Relaxed structures from a DFT study of interstitial H at the inversion domain boundary of the type IDB* on (10-10) in AlN (P63mc)

They can include metastable forms and reference structures, such as a clean host or a free molecule. Learned potentials proposed many of the starting structures, and made any amorphous part.

A guest at one site (Al168HN168, charge +1), relaxed in r2SCAN:
337
Lattice="9.3213 0 0 0 9.9579 0 0 0 37.7299" pbc="T T T"
Al 0.002 5.092 0.825
N 3.126 3.032 0.851
N 6.2 3.032 0.851
Al 3.115 4.939 0.856
Al 6.212 4.939 0.856
N 0.002 7.99 0.861
N 3.115 8.001 0.86
N 6.211 8.001 0.86
Al 0.002 9.886 0.87
Al 3.125 9.888 0.852
Al 6.201 9.888 0.852
N 0.002 3.073 0.967
N 1.564 0.511 1.759
N 4.663 0.54 1.76
N 7.762 0.511 1.759
Al 1.682 2.364 1.782
Al 4.663 2.437 1.762
Al 7.644 2.364 1.782
N 1.558 5.526 1.755
N 4.663 5.514 1.76
N 7.768 5.526 1.755
Al 1.569 7.431 1.767
Al 4.663 7.412 1.765
Al 7.757 7.431 1.767
H 0.002 3.386 1.953
N 1.552 3.026 3.53
N 4.663 3.027 3.549
N 7.774 3.026 3.53
Al 1.563 4.943 3.563
Al 4.663 4.931 3.562
Al 7.763 4.943 3.563
N 1.557 8.002 3.556
N 4.663 8.008 3.552
N 7.769 8.002 3.556
Al 1.558 9.895 3.576
Al 4.663 9.908 3.564
Al 7.768 9.895 3.576
N 0.002 0.536 4.447
N 3.108 0.544 4.448
N 6.218 0.544 4.448
N 0.002 5.513 4.444
N 3.111 5.518 4.449
N 6.215 5.518 4.449
Al 0.002 2.426 4.46
Al 3.114 2.439 4.462
Al 6.212 2.439 4.462
Al 0.002 7.412 4.457
Al 3.114 7.416 4.458
Al 6.213 7.416 4.458
N 0.002 3.04 6.233
N 3.108 3.043 6.238
N 6.218 3.043 6.238
N 0.002 8.018 6.239
N 3.11 8.021 6.24
N 6.216 8.021 6.24
Al 0.002 4.931 6.262
Al 3.11 4.934 6.265
Al 6.216 4.934 6.265
Al 0.002 9.907 6.266
Al 3.11 9.91 6.265
Al 6.216 9.91 6.265
N 1.556 0.539 7.114
N 4.663 0.54 7.114
N 7.771 0.539 7.114
Al 1.555 2.458 7.121
Al 4.663 2.459 7.121
Al 7.771 2.458 7.121
N 1.555 5.516 7.114
N 4.663 5.517 7.115
N 7.771 5.516 7.114
Al 1.556 7.437 7.121
Al 4.663 7.438 7.122
Al 7.77 7.437 7.121
Al 1.556 0.638 9.007
Al 4.663 0.639 9.007
Al 7.77 0.638 9.007
N 1.555 2.56 8.989
N 4.663 2.56 8.989
N 7.77 2.56 8.989
Al 1.556 5.617 9.007
Al 4.663 5.618 9.008
Al 7.77 5.617 9.007
N 1.556 7.538 8.989
N 4.663 7.538 8.99
N 7.77 7.538 8.989
N 0.002 0.052 9.864
N 3.109 0.053 9.864
N 6.216 0.053 9.864
Al 0.002 3.142 9.865
Al 3.109 3.142 9.864
Al 6.217 3.142 9.864
N 0.002 5.031 9.864
N 3.109 5.031 9.864
N 6.217 5.031 9.864
Al 0.002 8.12 9.864
Al 3.109 8.121 9.864
Al 6.217 8.121 9.864
Al 0.002 0.651 11.67
Al 3.109 0.651 11.67
Al 6.216 0.651 11.67
N 0.002 2.549 11.655
N 3.109 2.549 11.655
N 6.217 2.549 11.655
Al 0.002 5.631 11.67
Al 3.109 5.631 11.67
Al 6.217 5.631 11.67
N 0.002 7.528 11.655
N 3.109 7.528 11.655
N 6.217 7.528 11.655
N 1.556 0.059 12.552
N 4.663 0.059 12.552
N 7.77 0.059 12.552
Al 1.556 3.137 12.558
Al 4.663 3.137 12.558
Al 7.77 3.137 12.558
N 1.556 5.038 12.553
N 4.663 5.038 12.552
N 7.77 5.038 12.552
Al 1.556 8.116 12.558
Al 4.663 8.116 12.558
Al 7.77 8.116 12.558
N 1.556 2.548 14.347
N 4.663 2.548 14.347
N 7.77 2.548 14.347
N 1.556 7.527 14.347
N 4.663 7.527 14.347
N 7.77 7.527 14.347
Al 1.556 0.649 14.354
Al 4.663 0.649 14.354
Al 7.77 0.649 14.354
Al 1.556 5.628 14.354
Al 4.663 5.628 14.354
Al 7.77 5.628 14.354
N 0.002 0.059 15.244
N 3.109 0.059 15.244
N 6.216 0.059 15.244
Al 0.002 3.138 15.248
Al 3.109 3.138 15.248
Al 6.216 3.138 15.248
N 0.002 5.038 15.244
N 3.109 5.038 15.244
N 6.216 5.038 15.244
Al 0.002 8.117 15.248
Al 3.109 8.117 15.248
Al 6.216 8.117 15.248
Al 0.002 0.649 17.041
Al 3.109 0.649 17.041
Al 6.216 0.649 17.041
N 0.002 2.549 17.038
N 3.109 2.549 17.038
N 6.216 2.549 17.038
Al 0.002 5.628 17.041
Al 3.109 5.628 17.041
Al 6.216 5.628 17.041
N 0.002 7.528 17.038
N 3.109 7.528 17.038
N 6.216 7.528 17.038
N 1.556 0.06 17.935
N 4.663 0.06 17.935
N 7.77 0.06 17.935
Al 1.556 3.139 17.937
Al 4.663 3.139 17.937
Al 7.77 3.139 17.937
N 1.556 5.039 17.935
N 4.663 5.039 17.935
N 7.77 5.039 17.935
Al 1.556 8.118 17.937
Al 4.663 8.118 17.937
Al 7.77 8.118 17.937
Al 1.556 0.651 19.73
Al 4.663 0.651 19.73
Al 7.77 0.651 19.73
N 1.556 2.551 19.73
N 4.663 2.551 19.73
N 7.77 2.551 19.73
Al 1.556 5.63 19.73
Al 4.663 5.63 19.73
Al 7.77 5.63 19.73
N 1.556 7.53 19.73
N 4.663 7.53 19.73
N 7.77 7.53 19.73
N 0.002 0.062 20.626
N 3.109 0.062 20.626
N 6.216 0.062 20.626
Al 0.002 3.141 20.625
Al 3.109 3.141 20.625
Al 6.216 3.141 20.625
N 0.002 5.041 20.626
N 3.109 5.041 20.626
N 6.216 5.041 20.626
Al 0.002 8.12 20.624
Al 3.109 8.12 20.624
Al 6.216 8.12 20.624
Al 0.002 0.652 22.42
Al 3.109 0.652 22.42
Al 6.216 0.652 22.42
N 0.002 2.554 22.421
N 3.109 2.554 22.421
N 6.216 2.554 22.421
Al 0.002 5.631 22.419
Al 3.109 5.631 22.419
Al 6.216 5.631 22.419
N 0.002 7.532 22.421
N 3.109 7.532 22.421
N 6.216 7.532 22.421
N 1.556 0.066 23.318
N 4.663 0.066 23.318
N 7.77 0.066 23.318
Al 1.556 3.147 23.308
Al 4.663 3.147 23.308
Al 7.77 3.147 23.308
N 1.556 5.045 23.318
N 4.663 5.045 23.318
N 7.77 5.045 23.318
Al 1.556 8.126 23.308
Al 4.663 8.126 23.308
Al 7.77 8.126 23.308
Al 1.556 0.661 25.113
Al 4.663 0.661 25.113
Al 7.77 0.661 25.113
N 1.556 2.55 25.11
N 4.663 2.55 25.11
N 7.77 2.55 25.11
Al 1.556 5.639 25.113
Al 4.663 5.639 25.113
Al 7.77 5.639 25.113
N 1.556 7.529 25.109
N 4.663 7.529 25.11
N 7.77 7.529 25.109
N 0.002 0.079 25.983
N 3.109 0.079 25.983
N 6.216 0.079 25.983
Al 0.002 3.137 25.971
Al 3.109 3.137 25.972
Al 6.216 3.137 25.972
N 0.002 5.058 25.982
N 3.109 5.058 25.983
N 6.216 5.058 25.983
Al 0.002 8.116 25.971
Al 3.109 8.117 25.971
Al 6.216 8.117 25.971
N 0.002 3.041 27.86
N 3.11 3.041 27.86
N 6.217 3.041 27.86
Al 0.002 4.961 27.855
Al 3.109 4.961 27.855
Al 6.217 4.961 27.855
N 0.002 8.02 27.859
N 3.109 8.02 27.859
N 6.217 8.02 27.859
Al 0.002 9.94 27.856
Al 3.11 9.94 27.856
Al 6.217 9.94 27.856
N 1.556 0.567 28.734
N 4.663 0.567 28.734
N 7.77 0.567 28.734
Al 1.556 2.457 28.714
Al 4.663 2.457 28.715
Al 7.77 2.457 28.714
N 1.556 5.546 28.732
N 4.663 5.546 28.732
N 7.77 5.546 28.732
Al 1.556 7.436 28.713
Al 4.663 7.436 28.713
Al 7.77 7.436 28.713
N 1.555 3.049 30.526
N 4.663 3.048 30.528
N 7.771 3.049 30.526
Al 1.556 4.946 30.517
Al 4.663 4.946 30.517
Al 7.77 4.946 30.517
N 1.556 8.028 30.524
N 4.663 8.028 30.524
N 7.77 8.028 30.524
Al 1.556 9.925 30.519
Al 4.663 9.925 30.52
Al 7.771 9.925 30.519
N 0.002 0.559 31.424
N 3.108 0.559 31.423
N 6.218 0.559 31.423
Al 0.002 2.459 31.41
Al 3.108 2.459 31.409
Al 6.218 2.459 31.409
N 0.002 5.537 31.42
N 3.11 5.537 31.419
N 6.217 5.537 31.419
Al 0.002 7.439 31.406
Al 3.109 7.439 31.406
Al 6.217 7.439 31.406
N 0.002 3.047 33.222
N 3.106 3.046 33.22
N 6.22 3.046 33.22
Al 0.002 4.947 33.201
Al 3.111 4.946 33.199
Al 6.215 4.946 33.199
N 0.002 8.025 33.215
N 3.109 8.025 33.213
N 6.217 8.025 33.213
Al 0.002 9.924 33.206
Al 3.109 9.924 33.204
Al 6.218 9.924 33.204
N 1.554 0.558 34.119
N 4.663 0.554 34.11
N 7.772 0.558 34.119
Al 1.555 2.455 34.101
Al 4.663 2.452 34.094
Al 7.771 2.455 34.101
N 1.558 5.533 34.108
N 4.663 5.533 34.108
N 7.769 5.533 34.108
Al 1.557 7.435 34.095
Al 4.663 7.433 34.095
Al 7.769 7.435 34.095
N 1.549 3.043 35.928
N 4.663 3.041 35.897
N 7.777 3.043 35.928
Al 1.565 4.947 35.885
Al 4.663 4.941 35.888
Al 7.761 4.947 35.885
N 1.557 8.026 35.903
N 4.663 8.016 35.901
N 7.769 8.026 35.903
Al 1.561 9.922 35.898
Al 4.663 9.913 35.889
Al 7.765 9.922 35.898
N 3.113 0.546 36.802
N 6.213 0.546 36.802
N 0.002 0.568 36.828
Al 0.002 2.444 36.768
Al 3.122 2.441 36.785
Al 6.205 2.441 36.785
N 0.002 5.539 36.771
N 3.11 5.524 36.798
N 6.217 5.524 36.798
Al 0.002 7.444 36.774
Al 3.112 7.424 36.789
Al 6.214 7.424 36.789

A guest at one site (Al168HN168, charge +1), relaxed in r2SCAN:
337
Lattice="9.3213 0 0 0 9.9579 0 0 0 37.7299" pbc="T T T"
H 0.932 3.362 0.294
N 0.087 3.075 0.817
N 3.092 3.03 0.872
N 6.237 3.039 0.854
Al 3.107 4.946 0.871
Al 6.202 4.944 0.861
Al 9.29 5.089 0.885
N 3.109 8.007 0.864
N 6.212 8.02 0.864
N 9.319 7.993 0.865
Al 0.006 9.89 0.862
Al 3.12 9.899 0.861
Al 6.215 9.917 0.858
N 7.79 0.566 1.748
N 1.557 0.519 1.771
N 4.666 0.552 1.759
Al 4.674 2.448 1.766
Al 7.749 2.442 1.773
N 1.549 5.53 1.769
N 4.657 5.522 1.764
N 7.742 5.538 1.776
Al 1.564 7.435 1.776
Al 4.662 7.426 1.769
Al 7.751 7.443 1.775
Al 1.64 2.374 1.87
N 7.793 3.044 3.534
N 1.567 3.04 3.584
N 4.671 3.04 3.551
Al 1.558 4.947 3.578
Al 4.665 4.943 3.57
Al 7.769 4.949 3.578
N 1.559 8.01 3.564
N 4.665 8.019 3.555
N 7.772 8.027 3.556
Al 1.561 9.9 3.588
Al 4.669 9.919 3.565
Al 7.778 9.925 3.568
N 6.225 0.557 4.446
N 0.008 0.552 4.455
N 3.116 0.552 4.454
Al 0.009 2.445 4.475
Al 3.13 2.447 4.481
Al 6.225 2.451 4.455
N 0.002 5.53 4.455
N 3.113 5.528 4.456
N 6.218 5.531 4.455
Al 0.002 7.428 4.463
Al 3.116 7.425 4.464
Al 6.217 7.431 4.461
N 0.005 3.054 6.248
N 6.225 3.053 6.237
N 0.004 8.031 6.245
N 3.113 8.031 6.246
N 6.219 8.033 6.243
N 3.117 3.054 6.253
Al 0.004 4.944 6.272
Al 3.114 4.944 6.272
Al 6.219 4.944 6.269
Al 0.005 9.92 6.272
Al 3.115 9.92 6.271
Al 6.222 9.923 6.264
N 1.56 0.549 7.118
N 7.773 0.55 7.118
N 4.669 0.55 7.117
Al 1.561 2.469 7.129
Al 4.672 2.469 7.128
Al 7.773 2.469 7.128
N 1.559 5.527 7.12
N 4.667 5.528 7.12
N 7.772 5.528 7.12
Al 1.559 7.447 7.126
Al 4.667 7.448 7.126
Al 7.772 7.448 7.126
Al 1.558 0.647 9.011
Al 4.666 0.647 9.011
Al 7.772 0.647 9.011
N 1.558 2.567 8.996
N 4.667 2.568 8.995
N 7.771 2.568 8.995
Al 1.558 5.626 9.012
Al 4.665 5.627 9.012
Al 7.771 5.627 9.012
N 1.557 7.547 8.994
N 4.665 7.547 8.995
N 7.771 7.547 8.995
N 0.004 0.06 9.868
N 3.112 0.061 9.867
N 6.218 0.06 9.868
Al 0.004 3.15 9.869
Al 3.112 3.15 9.869
Al 6.219 3.15 9.87
N 0.004 5.039 9.868
N 3.111 5.039 9.868
N 6.218 5.04 9.869
Al 0.004 8.129 9.869
Al 3.111 8.129 9.868
Al 6.218 8.129 9.869
Al 0.002 0.658 11.673
Al 3.11 0.658 11.673
Al 6.217 0.658 11.674
N 0.002 2.555 11.659
N 3.11 2.555 11.659
N 6.217 2.555 11.66
Al 0.002 5.637 11.674
Al 3.11 5.637 11.674
Al 6.217 5.637 11.674
N 0.002 7.534 11.659
N 3.109 7.534 11.659
N 6.216 7.534 11.659
N 1.556 0.064 12.555
N 4.663 0.064 12.556
N 7.77 0.064 12.556
Al 1.556 3.142 12.561
Al 4.663 3.142 12.562
Al 7.77 3.142 12.562
N 1.556 5.043 12.555
N 4.663 5.043 12.556
N 7.77 5.043 12.556
Al 1.556 8.121 12.561
Al 4.663 8.121 12.562
Al 7.77 8.121 12.562
N 1.554 2.552 14.35
N 4.661 2.552 14.35
N 7.768 2.552 14.35
N 1.554 7.531 14.35
N 4.661 7.531 14.35
N 7.768 7.531 14.35
Al 1.554 0.653 14.356
Al 4.661 0.653 14.356
Al 7.769 0.653 14.356
Al 1.554 5.632 14.356
Al 4.661 5.632 14.357
Al 7.769 5.632 14.357
N 0.001 0.062 15.246
N 3.108 0.062 15.246
N 6.215 0.062 15.246
N 0.001 5.041 15.246
N 3.108 5.041 15.246
N 6.215 5.041 15.246
Al 0 3.141 15.25
Al 3.107 3.141 15.25
Al 6.215 3.141 15.251
Al 0 8.12 15.25
Al 3.107 8.12 15.25
Al 6.215 8.12 15.25
Al 3.106 0.651 17.043
Al 6.213 0.651 17.043
Al 9.32 0.651 17.043
N 3.106 2.551 17.04
N 6.213 2.551 17.04
N 9.32 2.551 17.04
Al 3.106 5.63 17.043
Al 6.213 5.63 17.043
Al 9.32 5.63 17.043
N 3.106 7.53 17.04
N 6.213 7.53 17.04
N 9.32 7.53 17.04
N 1.552 0.061 17.936
N 4.659 0.061 17.936
N 7.766 0.061 17.936
Al 1.552 3.14 17.938
Al 4.659 3.14 17.938
Al 7.766 3.14 17.938
N 1.552 5.04 17.936
N 4.659 5.04 17.936
N 7.766 5.04 17.936
Al 1.552 8.119 17.938
Al 4.659 8.119 17.938
Al 7.766 8.119 17.938
Al 1.551 0.65 19.731
Al 4.658 0.65 19.731
Al 7.765 0.65 19.731
N 1.55 2.55 19.731
N 4.657 2.55 19.731
N 7.764 2.55 19.73
Al 1.551 5.629 19.731
Al 4.658 5.629 19.731
Al 7.765 5.629 19.731
N 1.55 7.529 19.73
N 4.657 7.529 19.73
N 7.764 7.529 19.73
N 3.104 0.061 20.627
N 6.211 0.061 20.627
N 9.318 0.061 20.627
Al 3.104 3.141 20.625
Al 6.211 3.141 20.625
Al 9.318 3.141 20.625
N 3.104 5.04 20.627
N 6.211 5.04 20.627
N 9.318 5.04 20.627
Al 3.104 8.119 20.625
Al 6.211 8.119 20.625
Al 9.318 8.119 20.625
Al 3.102 0.65 22.419
Al 6.209 0.65 22.419
Al 9.316 0.65 22.419
N 3.102 2.551 22.421
N 6.209 2.551 22.421
N 9.316 2.551 22.421
Al 3.102 5.629 22.419
Al 6.209 5.629 22.419
Al 9.316 5.629 22.419
N 3.102 7.53 22.421
N 6.209 7.53 22.421
N 9.316 7.53 22.421
N 1.548 0.062 23.317
N 4.656 0.062 23.317
N 7.763 0.062 23.317
Al 1.548 3.144 23.307
Al 4.655 3.144 23.307
Al 7.762 3.144 23.307
N 1.548 5.041 23.317
N 4.656 5.041 23.317
N 7.763 5.041 23.317
Al 1.548 8.123 23.307
Al 4.655 8.123 23.307
Al 7.762 8.123 23.307
Al 1.547 0.656 25.112
Al 4.654 0.656 25.112
Al 7.761 0.656 25.112
N 1.546 2.546 25.108
N 4.654 2.546 25.108
N 7.761 2.546 25.108
Al 1.547 5.635 25.112
Al 4.654 5.635 25.112
Al 7.761 5.635 25.112
N 1.546 7.525 25.108
N 4.654 7.525 25.108
N 7.761 7.525 25.108
N 3.1 0.074 25.982
N 6.207 0.074 25.982
N 9.314 0.074 25.982
Al 3.1 3.132 25.969
Al 6.207 3.132 25.969
Al 9.314 3.132 25.969
N 3.1 5.053 25.981
N 6.207 5.052 25.982
N 9.314 5.052 25.982
Al 3.1 8.111 25.969
Al 6.207 8.111 25.969
Al 9.314 8.111 25.969
N 3.097 3.034 27.856
N 6.204 3.034 27.857
N 9.312 3.034 27.857
Al 3.098 4.954 27.853
Al 6.205 4.954 27.854
Al 9.312 4.954 27.854
N 3.097 8.013 27.857
N 6.205 8.013 27.857
N 9.312 8.013 27.857
Al 3.098 9.933 27.854
Al 6.205 9.933 27.854
Al 9.312 9.933 27.854
N 1.544 0.559 28.731
N 4.651 0.56 28.731
N 7.758 0.559 28.731
Al 1.544 2.449 28.71
Al 4.65 2.449 28.709
Al 7.758 2.449 28.71
N 1.544 5.538 28.731
N 4.651 5.539 28.73
N 7.758 5.538 28.731
Al 1.544 7.428 28.711
Al 4.651 7.428 28.71
Al 7.758 7.428 28.711
N 1.542 3.039 30.523
N 4.647 3.039 30.52
N 7.756 3.039 30.523
Al 1.543 4.936 30.516
Al 4.649 4.936 30.515
Al 7.756 4.936 30.516
N 1.543 8.018 30.522
N 4.649 8.018 30.522
N 7.757 8.018 30.522
Al 1.543 9.914 30.516
Al 4.649 9.914 30.515
Al 7.757 9.914 30.516
N 3.096 0.549 31.42
N 6.202 0.548 31.417
N 9.311 0.548 31.419
Al 3.095 2.449 31.404
Al 6.199 2.448 31.399
Al 9.31 2.448 31.402
N 3.096 5.527 31.419
N 6.202 5.527 31.418
N 9.31 5.526 31.419
Al 3.096 7.428 31.404
Al 6.202 7.428 31.403
Al 9.31 7.428 31.404
N 3.093 3.036 33.215
N 6.193 3.036 33.206
N 9.308 3.032 33.214
Al 3.096 4.935 33.2
Al 6.199 4.936 33.199
Al 9.307 4.933 33.199
N 3.095 8.013 33.213
N 6.202 8.012 33.212
N 9.31 8.012 33.213
Al 3.096 9.912 33.2
Al 6.199 9.91 33.198
Al 9.31 9.911 33.2
N 1.542 0.545 34.113
N 4.648 0.543 34.111
N 7.754 0.543 34.107
Al 1.544 2.443 34.089
Al 4.646 2.442 34.096
Al 7.741 2.441 34.071
N 1.54 5.519 34.109
N 4.647 5.522 34.112
N 7.755 5.519 34.108
Al 1.543 7.42 34.093
Al 4.649 7.422 34.098
Al 7.755 7.418 34.091
N 1.524 3.028 35.921
N 4.641 3.031 35.905
N 7.735 3.032 35.882
Al 1.541 4.943 35.89
Al 4.647 4.933 35.895
Al 7.749 4.939 35.89
N 1.547 8.002 35.901
N 4.65 8.007 35.904
N 7.753 8.001 35.898
Al 1.555 9.894 35.887
Al 4.65 9.905 35.892
Al 7.74 9.888 35.882
Al 9.26 2.363 36.664
N 3.096 0.536 36.803
N 6.204 0.542 36.797
N 9.305 0.512 36.794
Al 3.101 2.429 36.793
Al 6.192 2.437 36.784
N 3.092 5.513 36.805
N 6.202 5.519 36.802
N 9.305 5.525 36.803
Al 3.101 7.416 36.796
Al 6.202 7.42 36.796
Al 9.311 7.431 36.782

A guest at one site (Al168HN168, charge +1), relaxed in r2SCAN:
337
Lattice="9.3213 0 0 0 9.9579 0 0 0 37.7299" pbc="T T T"
Al 3.109 4.951 0.85
Al 6.212 4.951 0.85
N 3.104 3.05 0.87
N 6.217 3.05 0.87
N 0 3.051 0.873
Al 0 4.952 0.851
N 0 8.029 0.866
N 3.107 8.029 0.865
N 6.215 8.029 0.865
Al 0 9.929 0.857
Al 3.106 9.928 0.855
Al 6.215 9.928 0.855
Al 1.553 2.459 1.75
Al 4.661 2.456 1.745
Al 7.768 2.459 1.75
Al 1.555 7.44 1.746
Al 4.661 7.437 1.747
Al 7.766 7.44 1.746
N 1.552 0.563 1.771
N 4.661 0.558 1.762
N 7.77 0.563 1.771
N 1.555 5.538 1.758
N 4.661 5.538 1.759
N 7.766 5.538 1.758
N 4.661 3.047 3.548
Al 4.661 4.949 3.542
Al 1.565 4.956 3.536
Al 7.757 4.956 3.536
Al 4.661 9.92 3.543
N 1.548 3.051 3.579
N 7.773 3.051 3.578
N 1.555 8.032 3.554
N 4.661 8.022 3.553
N 7.766 8.032 3.554
Al 1.56 9.929 3.552
Al 7.761 9.929 3.552
Al 0 2.448 4.402
Al 3.12 2.446 4.432
Al 6.201 2.446 4.432
N 0 5.546 4.417
N 3.107 5.531 4.45
N 6.214 5.531 4.45
Al 0 7.45 4.42
Al 3.11 7.429 4.437
Al 6.212 7.428 4.437
N 0 0.577 4.481
N 3.11 0.553 4.455
N 6.211 0.553 4.455
N 3.121 3.046 6.229
N 6.2 3.046 6.229
Al 3.11 4.943 6.246
Al 6.211 4.943 6.246
Al 0 5.103 6.201
N 0 8.005 6.238
N 3.113 8.015 6.238
N 6.208 8.015 6.238
Al 3.123 9.894 6.242
Al 6.198 9.894 6.242
Al 0 9.89 6.259
N 0 3.093 6.37
N 1.562 0.507 7.119
N 4.661 0.539 7.117
N 7.759 0.507 7.119
Al 1.67 2.378 7.127
Al 7.651 2.378 7.127
Al 4.661 2.456 7.115
N 1.553 5.526 7.11
N 4.661 5.509 7.117
N 7.768 5.526 7.11
Al 4.661 7.428 7.116
Al 1.566 7.452 7.121
Al 7.755 7.452 7.121
H -0.001 3.454 7.341
Al 1.552 0.611 9.02
Al 4.661 0.63 9.007
Al 7.769 0.611 9.02
N 1.552 2.545 8.978
N 7.769 2.545 8.978
N 4.661 2.554 8.987
Al 1.555 5.621 9.006
Al 4.661 5.611 9.005
Al 7.766 5.621 9.006
N 1.554 7.539 8.992
N 4.661 7.531 8.99
N 7.767 7.539 8.992
N 0 0.042 9.873
N 3.11 0.045 9.869
N 6.212 0.045 9.869
Al 0 3.126 9.883
Al 3.109 3.137 9.868
Al 6.212 3.137 9.868
N 0 5.017 9.856
N 3.104 5.025 9.861
N 6.217 5.025 9.861
Al 0 8.11 9.872
Al 3.112 8.112 9.87
Al 6.21 8.112 9.87
Al 0 0.64 11.684
Al 3.108 0.643 11.678
Al 6.213 0.643 11.678
N 0 2.537 11.659
N 3.106 2.541 11.653
N 6.215 2.541 11.653
Al 0 5.621 11.673
Al 3.107 5.623 11.673
Al 6.214 5.623 11.673
N 0 7.517 11.657
N 3.107 7.519 11.657
N 6.214 7.519 11.657
N 1.555 0.049 12.555
N 7.767 0.049 12.555
N 4.661 0.051 12.555
Al 1.555 3.129 12.566
Al 4.661 3.129 12.563
Al 7.766 3.129 12.566
N 1.553 5.028 12.551
N 4.661 5.029 12.551
N 7.768 5.028 12.551
Al 1.555 8.106 12.565
Al 4.661 8.107 12.565
Al 7.767 8.106 12.565
N 1.554 2.539 14.348
N 4.661 2.54 14.346
N 7.768 2.539 14.348
N 1.554 7.518 14.348
N 4.661 7.518 14.348
N 7.768 7.518 14.348
Al 1.554 0.64 14.362
Al 4.661 0.64 14.361
Al 7.767 0.64 14.362
Al 1.553 5.619 14.359
Al 4.661 5.619 14.358
Al 7.768 5.619 14.359
N 0 0.05 15.245
N 3.107 0.05 15.246
N 6.214 0.05 15.246
N 0 5.029 15.244
N 3.107 5.029 15.243
N 6.214 5.029 15.243
Al 0 3.129 15.255
Al 3.108 3.13 15.254
Al 6.214 3.13 15.254
Al 0 8.108 15.254
Al 3.107 8.108 15.255
Al 6.214 8.108 15.255
Al 0 0.641 17.048
Al 3.107 0.641 17.048
Al 6.214 0.641 17.048
N 0 2.54 17.039
N 3.107 2.54 17.039
N 6.214 2.54 17.039
Al 0 5.62 17.047
Al 3.107 5.62 17.047
Al 6.214 5.62 17.047
N 0 7.519 17.039
N 3.107 7.519 17.039
N 6.214 7.519 17.039
N 1.554 0.051 17.936
N 4.661 0.051 17.936
N 7.768 0.051 17.936
Al 1.554 3.131 17.943
Al 4.661 3.131 17.943
Al 7.768 3.131 17.943
N 1.554 5.03 17.935
N 4.661 5.03 17.935
N 7.768 5.03 17.935
Al 1.554 8.11 17.943
Al 4.661 8.11 17.943
Al 7.768 8.11 17.943
Al 1.554 0.643 19.736
Al 4.661 0.643 19.736
Al 7.768 0.643 19.736
N 1.554 2.543 19.73
N 4.661 2.543 19.73
N 7.768 2.542 19.73
Al 1.554 5.622 19.736
Al 4.661 5.622 19.736
Al 7.768 5.622 19.736
N 1.554 7.521 19.73
N 4.661 7.521 19.73
N 7.768 7.521 19.73
N 0 0.054 20.627
N 3.107 0.054 20.627
N 6.214 0.054 20.627
Al 0 3.134 20.63
Al 3.107 3.134 20.631
Al 6.214 3.134 20.631
N 0 5.033 20.626
N 3.107 5.033 20.626
N 6.214 5.033 20.626
Al 0 8.112 20.631
Al 3.107 8.112 20.631
Al 6.214 8.112 20.631
Al 0 0.645 22.425
Al 3.107 0.645 22.425
Al 6.214 0.645 22.425
N 0 2.546 22.421
N 3.107 2.546 22.421
N 6.214 2.546 22.421
Al 0 5.624 22.425
Al 3.107 5.624 22.425
Al 6.214 5.624 22.425
N 0 7.525 22.421
N 3.107 7.525 22.421
N 6.214 7.525 22.421
N 1.554 0.058 23.318
N 4.661 0.058 23.318
N 7.768 0.058 23.318
Al 1.554 3.14 23.314
Al 4.661 3.14 23.314
Al 7.768 3.14 23.314
N 1.554 5.037 23.318
N 4.661 5.037 23.318
N 7.768 5.037 23.318
Al 1.554 8.119 23.314
Al 4.661 8.119 23.314
Al 7.768 8.119 23.314
Al 1.554 0.653 25.118
Al 4.661 0.653 25.118
Al 7.768 0.653 25.118
N 1.554 2.543 25.11
N 4.661 2.543 25.11
N 7.768 2.543 25.11
Al 1.554 5.632 25.118
Al 4.661 5.632 25.118
Al 7.768 5.632 25.118
N 1.554 7.522 25.11
N 4.661 7.522 25.11
N 7.768 7.522 25.11
N 0 0.071 25.982
N 3.107 0.071 25.982
N 6.214 0.071 25.982
Al 0 3.13 25.977
Al 3.107 3.13 25.977
Al 6.214 3.13 25.977
N 0 5.05 25.982
N 3.107 5.05 25.982
N 6.214 5.05 25.982
Al 0 8.109 25.977
Al 3.107 8.109 25.977
Al 6.214 8.109 25.977
N 0 3.035 27.859
N 3.107 3.035 27.859
N 6.214 3.035 27.859
Al 0 4.956 27.86
Al 3.107 4.956 27.86
Al 6.214 4.956 27.86
N 0 8.014 27.859
N 3.107 8.014 27.859
N 6.214 8.014 27.859
Al 0 9.934 27.861
Al 3.107 9.934 27.861
Al 6.214 9.934 27.861
N 1.554 0.563 28.732
N 4.661 0.563 28.732
N 7.768 0.563 28.732
Al 1.554 2.453 28.719
Al 4.661 2.453 28.719
Al 7.768 2.453 28.719
N 1.554 5.542 28.732
N 4.661 5.542 28.732
N 7.768 5.542 28.732
Al 1.554 7.432 28.719
Al 4.661 7.432 28.719
Al 7.768 7.432 28.719
N 1.554 3.047 30.524
N 4.661 3.047 30.524
N 7.768 3.047 30.524
Al 1.554 4.944 30.523
Al 4.661 4.944 30.523
Al 7.768 4.944 30.523
N 1.554 8.026 30.524
N 4.661 8.026 30.524
N 7.768 8.026 30.524
Al 1.554 9.923 30.524
Al 4.661 9.923 30.524
Al 7.768 9.923 30.524
N 0 0.559 31.42
N 3.107 0.559 31.421
N 6.214 0.559 31.421
Al 0 2.46 31.412
Al 3.107 2.46 31.413
Al 6.214 2.46 31.413
N 0 5.538 31.42
N 3.107 5.538 31.42
N 6.214 5.538 31.42
Al 0 7.439 31.412
Al 3.107 7.439 31.412
Al 6.214 7.439 31.412
N 0 3.049 33.215
N 3.107 3.049 33.216
N 6.214 3.049 33.216
Al 0 4.949 33.206
Al 3.107 4.949 33.206
Al 6.214 4.949 33.206
N 0 8.028 33.214
N 3.107 8.029 33.215
N 6.214 8.029 33.215
Al 0 9.928 33.207
Al 3.107 9.928 33.208
Al 6.214 9.928 33.208
N 1.553 0.561 34.112
N 4.661 0.561 34.113
N 7.768 0.561 34.112
Al 1.553 2.46 34.102
Al 4.661 2.46 34.103
Al 7.768 2.46 34.102
N 1.553 5.539 34.11
N 4.661 5.539 34.11
N 7.768 5.539 34.11
Al 1.553 7.439 34.101
Al 4.661 7.439 34.101
Al 7.768 7.439 34.101
N 4.661 3.05 35.909
N 1.553 3.05 35.907
N 7.768 3.05 35.907
Al 4.661 4.95 35.893
Al 1.553 4.95 35.893
Al 7.768 4.95 35.893
N 1.553 8.029 35.905
N 4.661 8.03 35.905
N 7.768 8.029 35.905
Al 1.553 9.929 35.896
Al 4.661 9.929 35.896
Al 7.768 9.929 35.896
N 0 0.561 36.806
N 3.106 0.561 36.804
N 6.215 0.561 36.804
Al 0 2.461 36.792
Al 3.106 2.46 36.791
Al 6.215 2.46 36.791
N 0 5.54 36.801
N 3.107 5.54 36.8
N 6.214 5.54 36.8
Al 0 7.44 36.789
Al 3.107 7.44 36.788
Al 6.214 7.44 36.788
